Relaxed point defects in Sr5Ga6O14 (P21/c)

Each is one defect in a periodic cell, named by the atoms that it adds and removes. Nearby atoms may have rearranged, and its site needn't be the most stable one. Unless it was free, the lattice is the bulk crystal's, which may come from another functional.

One O vacancy (Ga24O55Sr20, charge +2), loosely relaxed in r2SCAN:
99
Lattice="8.1561 -8.1903 -0.0255 -8.1561 -8.1903 0.0255 -7.7474 0 -10.8604" pbc="T T T"
Sr -12.543 -10.193 -10.836
Sr -15.803 -8.204 -10.791
Sr -4.486 -10.364 -10.75
Sr -11.18 -6.16 -10.74
Sr -9.075 -11.541 -10.532
Sr -9.037 -3.464 -10.37
O -8.637 -14.059 -9.841
O -8.668 -5.995 -9.849
O -3.039 -11.92 -9.515
O -11.198 -11.775 -9.542
O -3.132 -8.276 -9.456
O -5.049 -6.027 -9.419
O -5.14 -14.29 -9.291
O -6.017 -8.816 -9.321
O -11.319 -8.279 -9.324
O -8.659 -9.624 -9.155
O -6.419 -11.603 -9.143
O -0.514 -9.676 -9.132
O -6.6 -3.525 -9.135
O -5.927 -0.757 -9.136
Ga -4.724 -7.704 -8.631
Ga -12.882 -7.731 -8.425
Ga -7.004 -10.026 -8.312
Ga -10.04 -8.895 -8.162
Ga -1.909 -8.859 -8.222
Ga -5.694 -4.829 -8.155
Ga -7.057 -1.926 -8.244
Ga -5.661 -12.949 -8.103
Ga -0.568 -5.936 -8.055
Ga -8.7 -5.984 -8.027
Ga -2.921 -3.594 -7.771
Ga -2.838 -11.756 -7.73
O -7.11 -13.634 -7.171
O -1.056 -7.544 -7.215
O -7.039 -5.672 -7.213
O -9.296 -7.531 -7.135
O -1.686 -4.78 -7.111
O -9.65 -4.679 -7.07
O -2.528 -10.089 -6.963
O -4.412 -12.36 -6.88
O -10.659 -10.141 -6.896
O -4.509 -4.136 -6.91
O -4.621 -7.793 -6.828
O -4.587 -15.912 -6.635
O 1.042 -10.066 -6.452
O -7.107 -9.986 -6.503
Sr -6.739 -7.57 -5.805
Sr 1.378 -7.233 -5.692
Sr -3.134 -14.127 -5.571
Sr -3.189 -6.286 -5.623
Sr -4.764 -1.94 -5.618
Sr -8.084 -12.102 -5.502
Sr -4.637 -10.172 -5.399
Sr -7.747 -4.216 -5.366
Sr -1.068 -9.047 -5.16
Sr -9.581 -8.795 -5.017
O -0.712 -6.372 -4.521
O -8.969 -6.426 -4.375
O -3.163 -8.576 -4.14
O -3.313 -12.08 -3.977
O -5.331 -6.187 -3.977
O 2.995 -6.229 -3.956
O -6.235 -11.683 -3.818
O 4.602 -8.75 -3.82
O -5.834 -3.311 -3.761
O -0.543 -10.896 -3.692
O -6.523 -8.867 -3.707
O -0.736 -2.403 -3.652
O 1.485 -8.755 -3.632
O -2.89 -4.659 -3.526
Ga -4.873 -12.731 -3.139
Ga 3.005 -7.854 -3.105
Ga -4.779 -4.662 -3.038
Ga -1.401 -6.015 -2.91
Ga -2.025 -11.548 -2.766
Ga -7.15 -10.388 -2.834
Ga 1.084 -10.43 -2.842
Ga -5.836 -7.467 -2.71
Ga -0.77 -14.524 -2.587
Ga -1.878 -3.363 -2.6
Ga -3.043 -8.619 -2.339
Ga 5.174 -8.796 -2.023
O -7.262 -6.725 -1.784
O -0.809 -4.66 -1.768
O -1.328 -12.948 -1.75
O -1.805 -7.347 -1.72
O -1.728 -15.772 -1.573
O -2.571 -10.244 -1.528
O -4.601 -8.045 -1.461
O 3.528 -8.12 -1.36
O 3.43 -4.551 -1.37
O -2.66 -2.285 -1.338
O -4.771 -4.61 -1.241
O 0.904 -10.51 -1.039
O 0.971 -2.254 -1.042
Sr 1.328 -4.806 -0.415
Sr 1.251 -13.07 -0.322
Sr -0.043 -8.223 -0.117
Sr 4.839 -6.081 -0.028

One Sr vacancy (Ga24O56Sr19, charge -2), loosely relaxed in r2SCAN:
99
Lattice="8.1561 -8.1903 -0.0255 -8.1561 -8.1903 0.0255 -7.7474 0 -10.8604" pbc="T T T"
Sr -11.19 -6.062 -10.839
Sr -7.381 -16.048 -10.718
Sr -8.464 -11.934 -10.591
Sr -9.046 -3.143 -10.617
O -8.658 -5.982 -9.855
O -8.745 -14.253 -9.727
O -10.953 -11.901 -9.6
O -2.953 -11.909 -9.581
O -3.127 -8.326 -9.438
O -5.052 -6.041 -9.379
O -5.059 -14.445 -9.302
O -6.051 -8.83 -9.286
O -11.123 -8.309 -9.346
O -6.32 -11.664 -9.169
O -0.403 -9.511 -9.156
O -5.749 -0.881 -9.152
O -8.613 -9.936 -9.12
O -6.669 -3.559 -9.083
Ga -4.71 -7.746 -8.647
Ga -12.704 -7.841 -8.451
Ga -6.937 -10.127 -8.293
Ga -6.997 -1.915 -8.252
Ga -5.666 -13.094 -8.213
Ga -9.912 -9.04 -8.169
Ga -1.893 -8.911 -8.223
Ga -5.701 -4.833 -8.124
Ga -8.688 -6.058 -8.049
Ga -0.619 -6.025 -7.961
Ga -2.848 -11.909 -7.785
Ga -2.824 -3.644 -7.823
O -7.093 -13.76 -7.193
O -9.025 -7.707 -7.204
O -7.056 -5.648 -7.166
O -1.151 -7.602 -7.11
O -9.784 -4.919 -7.051
O -2.436 -10.241 -7.001
O -1.657 -4.825 -7.012
O -4.456 -4.117 -6.993
O -4.438 -12.468 -6.948
O -10.599 -10.207 -6.899
O -4.547 -7.784 -6.835
O -4.505 -15.996 -6.667
O -6.977 -10.08 -6.472
O 1.058 -10.013 -6.461
Sr -6.642 -7.577 -5.82
Sr 1.493 -7.441 -5.772
Sr -4.598 -10.31 -5.487
Sr -3.162 -6.232 -5.477
Sr -3.213 -14.329 -5.373
Sr -7.979 -4.198 -5.403
Sr 0.126 -4.055 -5.44
Sr -4.616 -2.048 -5.408
Sr -1.113 -9.002 -5.096
Sr -9.331 -8.864 -4.974
O -0.708 -6.417 -4.432
O -8.977 -6.341 -4.35
O -3.277 -8.661 -4.184
O -3.355 -4.058 -4.067
O -3.446 -12.143 -3.997
O -5.332 -6.26 -3.985
O -3.285 -0.422 -4.031
O 1.976 -11.62 -3.852
O 2.781 -6.207 -3.915
O -6.235 -11.526 -3.788
O -0.744 -10.908 -3.676
O 1.446 -8.847 -3.724
O -0.809 -2.613 -3.658
O -6.949 -8.728 -3.597
Ga -5.009 -12.724 -3.103
Ga -4.943 -4.618 -3.143
Ga 0.918 -10.448 -2.877
Ga -7.329 -10.384 -2.772
Ga -2.216 -11.566 -2.735
Ga 2.254 -7.523 -2.672
Ga -6.034 -7.384 -2.662
Ga -2.235 -3.459 -2.733
Ga -0.798 -6.314 -2.619
Ga -0.796 -14.474 -2.539
Ga -3.216 -8.614 -2.372
Ga 5.102 -8.67 -2.246
O -1.19 -4.691 -1.779
O -1.664 -13.015 -1.745
O -1.972 -7.426 -1.702
O 0.804 -6.815 -1.749
O -7.266 -6.381 -1.74
O -1.657 -15.832 -1.579
O -2.758 -10.243 -1.576
O -4.802 -8.123 -1.496
O 3.514 -8.054 -1.454
O -2.772 -2.17 -1.504
O -4.463 -4.473 -1.433
O 3.297 -4.527 -1.332
O 0.811 -10.355 -1.089
O 0.897 -2.299 -0.992
Sr 1.188 -4.929 -0.313
Sr 3.163 -10.571 -0.08
Sr -0.249 -8.316 -0.053
Sr -4.719 -10.389 -0.01
Sr 4.84 -6.068 -0.049

One Sr vacancy (Ga24O56Sr19, charge -1, atomic moments summing to 0.8 μB), relaxed in r2SCAN:
99
Lattice="8.1561 -8.1903 -0.0255 -8.1561 -8.1903 0.0255 -7.7474 0 -10.8604" pbc="T T T"
Sr -4.625 -10.387 -10.813
Sr -11.119 -6.109 -10.78
Sr -7.385 -16.051 -10.72
Sr -8.461 -11.927 -10.588
Sr -9.047 -3.157 -10.612
O -8.671 -5.978 -9.857
O -8.76 -14.259 -9.736
O -10.954 -11.904 -9.59
O -2.979 -11.904 -9.608
O -3.166 -8.371 -9.439
O -11.128 -8.299 -9.353
O -5.037 -6.026 -9.36
O -5.022 -14.423 -9.317
O -6.069 -8.798 -9.259
O -6.326 -11.637 -9.156
O -0.415 -9.516 -9.167
O -5.764 -0.856 -9.159
O -8.623 -9.926 -9.121
O -6.635 -3.543 -9.083
Ga -4.716 -7.72 -8.619
Ga -12.713 -7.829 -8.454
Ga -6.96 -10.107 -8.277
Ga -7.004 -1.903 -8.261
Ga -5.661 -13.083 -8.231
Ga -9.921 -9.03 -8.171
Ga -1.9 -8.914 -8.227
Ga -5.687 -4.816 -8.103
Ga -8.679 -6.053 -8.048
Ga -0.621 -6.026 -7.969
Ga -2.862 -11.905 -7.803
Ga -2.814 -3.643 -7.816
O -7.082 -13.781 -7.224
O -9.027 -7.698 -7.212
O -7.057 -5.63 -7.16
O -1.174 -7.597 -7.117
O -9.796 -4.916 -7.077
O -4.445 -12.462 -6.952
O -2.433 -10.247 -7.007
O -1.63 -4.81 -7.005
O -4.435 -4.13 -6.96
O -10.607 -10.197 -6.902
O -4.536 -7.78 -6.815
O -4.509 -16 -6.671
O -6.99 -10.063 -6.459
O 1.051 -10.005 -6.471
Sr -6.647 -7.564 -5.818
Sr 1.484 -7.44 -5.772
Sr 0.121 -12.356 -5.455
Sr -4.591 -10.3 -5.483
Sr -3.124 -6.251 -5.488
Sr -3.208 -14.33 -5.391
Sr -7.954 -12.249 -5.447
Sr -4.632 -2.007 -5.45
Sr -1.108 -9.004 -5.1
Sr -9.315 -8.86 -4.998
O -8.963 -6.351 -4.352
O -0.699 -6.406 -4.425
O -3.266 -8.661 -4.174
O -3.424 -12.158 -3.994
O -5.312 -6.285 -3.976
O -3.362 -4.1 -3.984
O -3.272 -0.471 -4.04
O 1.957 -11.6 -3.887
O 2.795 -6.217 -3.916
O -6.2 -11.534 -3.789
O -0.742 -10.896 -3.659
O 1.445 -8.84 -3.722
O -0.753 -2.614 -3.687
O -6.913 -8.739 -3.606
Ga -4.998 -4.621 -3.259
Ga -4.983 -12.739 -3.098
Ga 0.915 -10.431 -2.87
Ga -7.272 -10.386 -2.776
Ga -2.135 -3.433 -2.79
Ga -2.206 -11.581 -2.722
Ga 2.251 -7.519 -2.67
Ga -6.014 -7.417 -2.653
Ga -0.797 -6.325 -2.614
Ga -0.792 -14.496 -2.541
Ga -3.198 -8.632 -2.364
Ga 5.082 -8.701 -2.258
O -1.252 -4.709 -1.765
O -1.645 -13.036 -1.741
O -1.968 -7.43 -1.686
O 0.806 -6.807 -1.742
O -7.242 -6.386 -1.746
O -2.742 -10.255 -1.558
O 6.505 -7.696 -1.627
O -4.776 -8.112 -1.476
O 3.513 -8.066 -1.451
O -2.887 -2.267 -1.544
O -4.745 -4.491 -1.407
O 3.307 -4.539 -1.327
O 0.841 -10.342 -1.081
O 0.874 -2.309 -0.999
Sr 1.202 -4.936 -0.295
Sr -0.249 -8.318 -0.051
Sr -4.717 -10.399 0.005
Sr 4.838 -6.08 -0.048

One Ga vacancy (Ga23O56Sr20, charge -3), loosely relaxed in r2SCAN:
99
Lattice="8.1561 -8.1903 -0.0255 -8.1561 -8.1903 0.0255 -7.7474 0 -10.8604" pbc="T T T"
Sr -4.572 -10.221 -10.782
Sr -2.985 -6.137 -10.813
Sr -7.729 -0.033 -10.844
Sr -12.508 -10.157 -10.738
Sr -8.254 -8.193 -10.637
Sr -11.325 -6.224 -10.63
Sr -9.153 -11.554 -10.463
Sr -9.201 -3.393 -10.52
O -8.706 -14.1 -9.792
O -10.873 -8.46 -9.8
O -8.749 -5.809 -9.803
O -3.142 -11.813 -9.482
O -3.092 -3.778 -9.482
O -5.256 -14.138 -9.412
O -3.249 -8.385 -9.41
O -5.095 -6.082 -9.349
O -6.013 -0.848 -9.336
O -6.16 -8.815 -9.208
O -6.546 -11.566 -9.088
O -0.593 -9.701 -9.108
O -6.579 -3.593 -9.129
O -8.837 -9.918 -8.851
Ga -4.812 -7.751 -8.559
Ga -7.059 -1.981 -8.358
Ga -7.153 -10.024 -8.152
Ga -2.008 -8.941 -8.157
Ga -5.719 -12.896 -8.149
Ga -10.28 -8.72 -8.082
Ga -5.63 -4.814 -8.096
Ga -8.659 -5.983 -7.985
Ga -0.54 -5.978 -7.989
Ga -2.9 -11.867 -7.693
Ga -2.825 -3.624 -7.691
Sr -5.413 -15.809 -7.642
O -8.686 -7.728 -7.391
O -7 -13.925 -7.171
O -1.293 -7.514 -7.223
O -7.035 -5.506 -7.113
O -11.356 -7.59 -6.97
O -9.751 -4.808 -7.016
O -1.489 -4.71 -7.007
O -10.846 -10.163 -6.878
O -2.484 -10.217 -6.906
O -4.489 -12.417 -6.834
O -4.567 -7.792 -6.765
O -4.405 -4.274 -6.845
O 1.233 -10.012 -6.566
O -6.961 -10.079 -6.348
Sr -6.703 -7.49 -5.793
Sr 0.158 -12.234 -5.451
Sr -3.099 -6.237 -5.456
Sr -4.52 -10.146 -5.379
Sr -3.128 -14.247 -5.251
Sr 0.416 -4.287 -5.342
Sr -9.403 -8.946 -5.249
Sr -4.677 -2.145 -5.247
Sr -0.586 -8.639 -5.13
O -8.899 -6.338 -4.381
O -0.77 -6.273 -4.333
O -2.99 -8.597 -4.16
O -3.275 -0.479 -4.064
O -3.31 -12.057 -3.905
O -5.256 -6.267 -3.921
O -3.337 -4.029 -3.918
O 2.943 -6.138 -3.789
O -0.716 -2.588 -3.783
O 1.956 -11.689 -3.744
O -6.11 -11.526 -3.684
O -0.651 -10.68 -3.728
O 1.576 -8.877 -3.701
O -6.796 -8.769 -3.685
Ga -4.89 -4.639 -3.063
Ga -4.845 -12.67 -2.996
Ga -2.014 -11.448 -2.754
Ga -7.276 -10.359 -2.831
Ga 0.968 -10.401 -2.803
Ga -2.061 -3.358 -2.776
Ga -5.929 -7.48 -2.686
Ga 2.24 -7.468 -2.707
Ga -0.792 -14.491 -2.589
Ga -0.8 -6.271 -2.531
Ga -3.057 -8.594 -2.352
Ga 5.034 -8.661 -2.293
O -1.253 -12.86 -1.79
O -1.091 -4.594 -1.777
O 0.799 -6.834 -1.697
O -7.303 -6.687 -1.734
O -1.85 -15.674 -1.611
O -1.992 -7.303 -1.589
O -2.58 -10.218 -1.497
O -4.71 -8.202 -1.545
O -2.737 -2.149 -1.512
O 3.468 -8.09 -1.444
O -4.783 -4.607 -1.27
O 3.435 -4.486 -1.226
O 0.838 -10.502 -1.004
O 0.791 -2.237 -1.048
Sr 1.244 -4.839 -0.362
Sr 1.223 -12.998 -0.314

One Ga vacancy (Ga23O56Sr20, charge -2, atomic moments summing to 0.9 μB), relaxed in r2SCAN:
99
Lattice="8.1561 -8.1903 -0.0255 -8.1561 -8.1903 0.0255 -7.7474 0 -10.8604" pbc="T T T"
Sr -4.458 -10.217 -10.854
Sr -7.898 -8.216 -10.795
Sr -3.014 -6.169 -10.806
Sr -12.63 -10.216 -10.749
Sr -11.301 -6.172 -10.63
Sr -9.154 -3.443 -10.478
Sr -9.16 -11.605 -10.41
O -8.773 -14.157 -9.792
O -8.728 -5.912 -9.775
O -5.26 -14.052 -9.453
O -3.121 -11.828 -9.509
O -3.118 -3.714 -9.452
O -3.251 -8.373 -9.407
O -11.354 -8.348 -9.392
O -6.148 -0.857 -9.432
O -5.137 -6.109 -9.331
O -6.082 -8.914 -9.191
O -0.65 -9.727 -9.091
O -6.585 -3.597 -9.139
O -6.811 -11.639 -9.028
O -8.843 -9.706 -9.041
Ga -4.809 -7.771 -8.527
Ga -7.106 -1.986 -8.368
Ga -7.209 -10.009 -8.159
Ga -5.803 -12.897 -8.146
Ga -2.036 -8.945 -8.134
Ga -5.647 -4.812 -8.086
Ga -10.151 -8.744 -8.031
Ga -8.665 -6.015 -7.952
Ga -0.571 -6.003 -7.989
Sr -5.378 -15.828 -7.843
Ga -2.935 -11.878 -7.713
Ga -2.837 -3.598 -7.659
O -8.674 -7.739 -7.251
O -7.011 -14.026 -7.187
O -1.362 -7.505 -7.191
O -11.297 -7.397 -7.231
O -7.051 -5.485 -7.09
O -9.774 -4.812 -7.03
O -1.466 -4.673 -7.023
O -4.547 -12.383 -6.867
O -2.515 -10.237 -6.902
O -10.773 -10.115 -6.848
O -4.413 -4.251 -6.84
O -4.584 -7.795 -6.734
O 1.226 -10.023 -6.583
O -7.047 -10.074 -6.355
Sr -6.686 -7.415 -5.713
Sr 0.101 -12.176 -5.467
Sr -4.526 -10.131 -5.391
Sr -3.096 -6.241 -5.444
Sr -3.09 -14.259 -5.277
Sr 0.478 -4.363 -5.337
Sr -4.696 -2.146 -5.238
Sr -9.253 -9.036 -5.147
Sr -0.566 -8.618 -5.133
O -8.87 -6.303 -4.382
O -0.797 -6.274 -4.315
O -3.233 -0.437 -4.152
O -2.995 -8.605 -4.132
O -3.225 -12.119 -3.896
O -5.232 -6.294 -3.864
O 2.967 -6.117 -3.86
O -3.348 -4.003 -3.918
O 1.94 -11.708 -3.755
O 1.628 -8.88 -3.751
O -0.659 -2.709 -3.753
O -6.027 -11.509 -3.711
O -0.642 -10.62 -3.692
O -6.825 -8.779 -3.634
Ga -4.892 -4.636 -3.062
Ga -4.791 -12.68 -3.01
Ga -7.228 -10.414 -2.821
Ga 1.005 -10.382 -2.817
Ga 2.27 -7.446 -2.784
Ga -2.064 -3.379 -2.756
Ga -1.98 -11.434 -2.722
Ga -0.76 -14.441 -2.593
Ga -5.923 -7.504 -2.628
Ga -0.835 -6.292 -2.516
Ga 5.045 -8.62 -2.37
Ga -3.046 -8.628 -2.326
O -1.147 -12.806 -1.766
O 0.839 -6.787 -1.776
O -1.893 -15.594 -1.671
O -7.304 -6.702 -1.699
O -1.198 -4.655 -1.717
O -4.681 -8.206 -1.492
O 3.475 -8.082 -1.504
O -1.925 -7.402 -1.52
O -2.669 -2.083 -1.539
O -2.617 -10.252 -1.445
O -4.757 -4.557 -1.269
O 3.44 -4.515 -1.236
O 0.922 -10.415 -1.01
O 0.817 -2.327 -1.045
Sr 1.258 -4.854 -0.371
Sr 1.229 -12.962 -0.345
Sr 8.027 -8.259 -0.061

One interstitial O atom (Ga24O57Sr20, charge -2), loosely relaxed in r2SCAN:
101
Lattice="8.1561 -8.1903 -0.0255 -8.1561 -8.1903 0.0255 -7.7474 0 -10.8604" pbc="T T T"
Sr -12.602 -10.358 -10.823
Sr -4.436 -10.02 -10.783
Sr -10.977 -6.099 -10.788
Sr -8.971 -11.645 -10.484
Sr -9.038 -3.224 -10.531
O -8.615 -5.889 -9.828
O -8.686 -14.135 -9.743
O -3.068 -11.783 -9.618
O -11.14 -11.826 -9.466
O -5.032 -14.198 -9.338
O -11.204 -8.21 -9.345
O -3.134 -8.226 -9.348
O -5.061 -5.992 -9.308
O -14.048 -8.845 -9.19
O -6.04 -8.772 -9.187
O -6.477 -11.622 -9.081
O -0.478 -9.546 -9.118
O -6.526 -3.424 -9.068
O -8.681 -9.75 -9.017
Ga -12.802 -7.669 -8.52
Ga -4.726 -7.653 -8.514
Ga -6.998 -1.798 -8.254
Ga -7.011 -10.04 -8.212
Ga -5.698 -12.984 -8.092
Ga -10.038 -8.907 -8.099
Ga -1.893 -8.85 -8.134
Ga -5.681 -4.749 -8.061
Ga -8.696 -5.999 -8.022
Ga -0.585 -5.958 -7.961
Ga -2.915 -11.803 -7.807
Ga -2.849 -3.585 -7.692
O -7.089 -5.547 -7.162
O -7.066 -13.773 -7.133
O -9.136 -7.589 -7.142
O -1.128 -7.526 -7.082
O -9.865 -4.849 -7.141
O -2.433 -10.192 -6.951
O -1.572 -4.717 -6.987
O -4.471 -12.319 -6.888
O -4.431 -4.16 -6.866
O -10.689 -10.109 -6.849
O -4.525 -15.821 -6.746
O -4.543 -7.774 -6.726
O 1.076 -9.886 -6.477
O -7.029 -10.017 -6.396
Sr -6.67 -7.42 -5.7
Sr 1.542 -7.446 -5.728
Sr 0.034 -12.257 -5.478
Sr -3.188 -14.283 -5.395
Sr -4.582 -10.167 -5.405
Sr -3.158 -6.186 -5.388
Sr 0.248 -4.069 -5.344
Sr -4.671 -2.068 -5.319
Sr -9.284 -8.868 -4.975
Sr -1.013 -8.938 -4.97
O -0.673 -6.388 -4.355
O -9.005 -6.297 -4.377
O -3.162 -8.658 -4.099
O -5.333 -6.217 -4.135
O -6.266 -3.555 -4.128
O -3.271 -0.429 -4.052
O -3.342 -12.116 -3.944
O 2.806 -6.139 -3.887
O -3.309 -4 -3.943
O -6.121 -11.43 -3.717
O -0.621 -10.843 -3.597
O 1.57 -8.887 -3.638
O -0.688 -2.593 -3.631
O -6.93 -8.588 -3.532
Ga -4.911 -12.663 -3.058
Ga -4.964 -4.528 -3.143
Ga -2.073 -11.522 -2.703
Ga 1.201 -10.58 -2.747
Ga -7.206 -10.24 -2.741
Ga 2.264 -7.466 -2.661
Ga -2.108 -3.359 -2.719
Ga -0.819 -14.462 -2.579
Ga -5.799 -7.194 -2.58
Ga -0.835 -6.32 -2.549
Ga -3.186 -8.708 -2.283
Ga 5.071 -8.666 -2.279
O 2.828 -11.296 -1.88
O -1.549 -12.982 -1.695
O 0.814 -6.771 -1.723
O -7.339 -6.484 -1.714
O -4.757 -5.72 -1.671
O -1.312 -4.72 -1.695
O -1.769 -15.746 -1.606
O -4.883 -8.492 -1.577
O -1.938 -7.497 -1.617
O -2.702 -10.318 -1.439
O 3.537 -7.967 -1.422
O -2.629 -2.101 -1.439
O 3.317 -4.531 -1.281
O 0.531 -10.437 -0.977
O 0.813 -2.31 -0.963
Sr 1.635 -12.864 -0.415
Sr 1.219 -4.911 -0.272
Sr -0.178 -8.327 -0.047
Sr -8.053 -8.072 0.005
Sr 4.833 -6.067 -0.043

One interstitial O atom (Ga24O57Sr20, charge -1, atomic moments summing to 0.9 μB), loosely relaxed in r2SCAN:
101
Lattice="8.1561 -8.1903 -0.0255 -8.1561 -8.1903 0.0255 -7.7474 0 -10.8604" pbc="T T T"
Sr -12.588 -10.318 -10.813
Sr -7.868 -8.193 -10.83
Sr -11.007 -6.133 -10.804
Sr -4.407 -10.029 -10.694
Sr -9.003 -11.612 -10.485
Sr -9.055 -3.27 -10.524
O -8.637 -14.098 -9.771
O -8.623 -5.894 -9.83
O -3.056 -11.791 -9.586
O -11.141 -11.821 -9.478
O -5.016 -14.204 -9.308
O -11.216 -8.234 -9.34
O -3.117 -8.207 -9.342
O -5.058 -5.986 -9.323
O -14.066 -8.842 -9.185
O -6.019 -8.762 -9.163
O -6.447 -11.604 -9.098
O -0.491 -9.587 -9.123
O -6.524 -3.424 -9.077
O -8.658 -9.725 -9.048
Ga -12.807 -7.684 -8.501
Ga -4.706 -7.63 -8.505
Ga -7.007 -1.809 -8.251
Ga -7.003 -10.037 -8.213
Ga -5.678 -12.963 -8.082
Ga -10.026 -8.913 -8.11
Ga -1.881 -8.854 -8.137
Ga -5.68 -4.747 -8.073
Ga -8.698 -5.992 -8.018
Ga -0.561 -5.952 -7.985
Ga -2.9 -11.794 -7.776
Ga -2.851 -3.598 -7.704
O -9.133 -7.591 -7.153
O -7.081 -5.55 -7.17
O -7.058 -13.746 -7.139
O -1.081 -7.529 -7.113
O -9.847 -4.841 -7.12
O -1.581 -4.739 -7.009
O -4.459 -12.313 -6.868
O -2.438 -10.171 -6.934
O -10.656 -10.128 -6.861
O -4.432 -4.159 -6.871
O -4.531 -15.878 -6.726
O -4.528 -7.751 -6.718
O 1.062 -9.907 -6.473
O -7.041 -10.02 -6.4
Sr -6.674 -7.442 -5.726
Sr 1.512 -7.436 -5.744
Sr 0.055 -12.266 -5.489
Sr -3.186 -14.304 -5.398
Sr -4.602 -10.164 -5.376
Sr -3.164 -6.163 -5.391
Sr 0.224 -4.063 -5.362
Sr -4.651 -2.02 -5.389
Sr -9.288 -8.877 -4.991
Sr -1.057 -8.93 -5.011
O -0.698 -6.377 -4.366
O -8.986 -6.325 -4.377
O -3.177 -8.65 -4.074
O -5.36 -6.219 -4.129
O -6.226 -3.496 -4.118
O -3.27 -0.436 -4.053
O -3.336 -12.135 -3.941
O 2.825 -6.161 -3.899
O -3.373 -3.961 -3.91
O -6.144 -11.481 -3.726
O 1.54 -8.853 -3.658
O -0.639 -10.835 -3.618
O -6.82 -8.651 -3.565
O -0.706 -2.585 -3.622
Ga -5.016 -4.562 -3.183
Ga -4.914 -12.689 -3.069
Ga 1.122 -10.524 -2.852
Ga -7.206 -10.274 -2.757
Ga -2.078 -11.549 -2.708
Ga 2.268 -7.46 -2.662
Ga -2.121 -3.366 -2.716
Ga -0.812 -14.494 -2.582
Ga -5.788 -7.242 -2.597
Ga -0.816 -6.313 -2.558
Ga -3.135 -8.706 -2.263
Ga 5.052 -8.673 -2.28
O -1.445 -12.967 -1.699
O 2.54 -11.307 -1.712
O 0.836 -6.73 -1.731
O -7.334 -6.594 -1.73
O -4.791 -5.609 -1.66
O -1.319 -4.72 -1.705
O 6.363 -7.56 -1.628
O -1.883 -7.504 -1.6
O -4.794 -8.382 -1.5
O -2.662 -10.327 -1.436
O 3.515 -7.995 -1.416
O -2.72 -2.136 -1.441
O 3.362 -4.522 -1.293
O 0.603 -10.359 -1.02
O 0.824 -2.304 -0.974
Sr 1.514 -13.014 -0.339
Sr 1.255 -4.857 -0.299
Sr -8.086 -8.135 0.004
Sr 4.836 -6.073 -0.044

One interstitial Sr atom (Ga24O56Sr21, charge +2), loosely relaxed in r2SCAN:
101
Lattice="8.1561 -8.1903 -0.0255 -8.1561 -8.1903 0.0255 -7.7474 0 -10.8604" pbc="T T T"
Sr -12.545 -10.266 -10.753
Sr -15.87 -8.19 -10.825
Sr -11.073 -6.091 -10.785
Sr -9.22 -3.218 -10.569
Sr -8.934 -11.892 -10.309
O -8.597 -14.251 -9.768
Sr -7.207 -7.345 -9.792
O -8.781 -5.545 -9.747
O -11.119 -11.917 -9.544
O -3.098 -11.796 -9.477
O -8.466 -9.579 -9.417
O -11.218 -8.279 -9.423
O -2.939 -8.287 -9.385
O -4.967 -14.249 -9.272
O -5.108 -6.205 -9.287
O -14.054 -8.85 -9.169
O -6.271 -3.426 -9.175
O -6.651 -11.815 -9.052
O -0.397 -9.734 -9.075
O -5.697 -9.071 -9.104
Ga -4.464 -7.825 -8.462
Ga -12.768 -7.735 -8.476
Ga -6.965 -10.157 -8.285
Ga -9.893 -8.931 -8.345
Ga -6.898 -1.905 -8.245
Ga -1.771 -8.966 -8.124
Ga -5.593 -4.793 -8.133
Ga -5.688 -13.061 -8.038
Ga -0.484 -6.094 -7.979
Ga -8.839 -5.775 -7.937
Ga -2.787 -3.675 -7.773
Ga -2.965 -11.786 -7.678
O -8.913 -7.59 -7.463
O -7.099 -5.463 -7.243
O -7.017 -13.908 -7.09
O -10.492 -10.157 -7.078
O -1.026 -7.631 -7.076
O -1.516 -4.816 -7.1
O -1.779 -12.997 -6.907
O -2.457 -10.172 -6.884
O -4.347 -4.242 -6.909
O -4.544 -12.312 -6.82
O -4.469 -15.967 -6.703
O -4.495 -7.757 -6.683
O -7.135 -9.999 -6.493
O 1.177 -10.056 -6.446
Sr -6.632 -7.379 -5.814
Sr 1.55 -7.55 -5.673
Sr -3.04 -6.224 -5.461
Sr -4.496 -2.08 -5.53
Sr 0.142 -12.271 -5.424
Sr -4.696 -10.181 -5.4
Sr 0.225 -4.119 -5.428
Sr -3.254 -14.346 -5.302
Sr -9.272 -8.88 -5.19
Sr -1.109 -9.001 -5.022
O -8.933 -6.334 -4.394
O -0.626 -6.445 -4.34
O -3.243 -8.682 -4.133
O -3.254 -0.447 -4.146
O -5.237 -6.282 -3.959
O -3.2 -4.086 -4.041
O -6.001 -3.49 -3.969
O -3.382 -12.173 -3.933
O -6.768 -8.758 -3.76
O 2.743 -6.233 -3.785
O -0.722 -2.523 -3.756
O -6.202 -11.562 -3.739
O -0.645 -10.849 -3.486
O 1.279 -8.839 -3.446
Ga -4.767 -4.653 -3.187
Ga -4.955 -12.726 -3.068
Ga 1.168 -10.629 -2.916
Ga -7.264 -10.312 -2.856
Ga -2.058 -3.362 -2.808
Ga -2.171 -11.61 -2.685
Ga -5.981 -7.443 -2.716
Ga -0.845 -14.498 -2.594
Ga 2.177 -7.478 -2.52
Ga -0.795 -6.279 -2.549
Ga 5.05 -8.673 -2.374
Ga -3.313 -8.592 -2.355
O -7.334 -6.629 -1.777
O -1.103 -4.615 -1.79
O -1.468 -12.976 -1.66
O 6.338 -7.568 -1.666
O -2.056 -7.363 -1.708
O -2.769 -2.162 -1.579
O -2.701 -10.225 -1.525
O 0.721 -6.876 -1.459
O -4.847 -8.149 -1.444
O 3.505 -8.102 -1.427
O -4.606 -4.634 -1.391
O 3.366 -4.529 -1.296
O 1.143 -10.832 -1.104
Sr -0.559 -9.151 -1.143
O 0.837 -2.185 -1.066
Sr 1.187 -4.56 -0.51
Sr 1.523 -13.154 -0.289
Sr 4.796 -6.164 -0.079
Sr 3.372 -10.273 -0.03
